Relaxed surfaces of Ag2GeTe2S (Cmc21)

Miller indices refer to the conventional cell with roughly a = 13.3 Å, b = 7.5 Å, c = 7.0 Å. A slab's termination, or an adsorbate's site, needn't be the most stable one. Unless it was free, the lattice is the bulk crystal's, which may come from another functional.

A (100) slab (8 Ag, 4 Ge, 4 S and 8 Te atoms), relaxed in r2SCAN+rVV10:
24
Lattice="6.824 0 0 0 7.3516 0 0 0 25.2311" pbc="T T F"
Te 0.7 1.505 7.146
Te 4.112 5.846 7.146
Ag 3.173 0.866 8.146
Ag 6.585 6.486 8.146
Ge 0.068 2.611 9.324
Ge 3.48 4.741 9.324
S 4.478 2.665 9.373
S 1.066 4.687 9.373
Ag 3.47 1.268 11.219
Ag 0.058 6.084 11.219
Te 0.739 1.395 11.466
Te 4.151 5.956 11.466
Te 4.151 2.28 13.765
Te 0.739 5.071 13.765
Ag 0.058 2.408 14.012
Ag 3.47 4.944 14.012
S 1.066 1.011 15.858
Ge 3.48 1.065 15.907
Ge 0.068 6.286 15.907
S 4.478 6.341 15.858
Ag 6.585 2.81 17.085
Ag 3.173 4.542 17.085
Te 4.112 2.17 18.085
Te 0.7 5.181 18.085

A (201) slab (12 Ag, 6 Ge, 6 S and 12 Te atoms), relaxed in r2SCAN+rVV10 with the first 14 atoms held:
36
Lattice="7.3516 0 0 3.6758 9.4596 0 0 0 28.226" pbc="T T F"
Te 1.42 0.986 11.574
Ge 8.418 6.99 11.926
S 6.334 6.271 12.616
Ag 2.441 3.282 12.967
Te 5.096 2.559 13.213
Ag 4.91 8.259 13.225
Te 9.607 7.985 13.937
Ge 6.285 4.528 14.289
S 8.369 3.81 14.979
Ag 4.91 0.82 15.33
Te 2.255 0.098 15.576
Ag 2.441 5.798 15.588
Te 5.096 5.523 16.3
Ge 1.066 2.067 16.652
Ge 5.591 1.672 8.198
S 3.289 1.853 8.331
Te 5.136 7.79 8.293
Te 6.232 4.122 8.454
Ag 1.428 3.424 9.069
Ag 10.498 9.251 9.467
Ge 2.753 0.063 9.589
Ag 5.058 6.073 10.439
S 8.34 8.925 10.691
Ag 6.561 2.511 10.799
Te 2.494 5.138 10.906
S 6.341 1.337 17.286
Ag 6.215 7.796 17.716
Ag 5.284 3.534 18.099
Te 8.806 6.993 18.161
Te 2.409 3.148 18.509
Ge 10.131 9.083 18.981
Ag 7.635 4.639 19.449
Ag 2.756 0.688 19.68
S 4.733 8.385 19.671
Te 5.482 3.653 20.833
Te 5.192 0.88 20.96

A (110) slab (8 Ag, 4 Ge, 4 S and 8 Te atoms), relaxed in r2SCAN+rVV10:
24
Lattice="6.824 0 0 0 7.5119 0 0 0 25.4485" pbc="T T F"
Te 4.084 1.183 7.053
S 0.99 6.162 7.174
Ge 2.993 6.587 7.788
Ag 6.534 0.595 8.143
Te 4.218 4.925 9.225
Ag 0.096 5.411 9.4
Ag 3.457 2.166 9.59
Te 0.727 2.606 9.738
Ag 3.572 6.434 11.464
Ge 0.077 1.321 11.833
S 4.478 1.283 11.775
Te 0.834 6.4 11.848
Ge 3.489 2.276 13.615
Te 4.246 4.71 13.6
S 1.066 2.314 13.674
Ag 0.16 4.675 13.985
Te 4.139 0.992 15.711
Ag 0.045 1.431 15.858
Ag 3.508 5.698 16.048
Te 0.806 6.184 16.223
Ag 3.122 3.002 17.305
Ge 6.405 4.523 17.66
S 4.402 4.947 18.275
Te 0.672 2.414 18.396
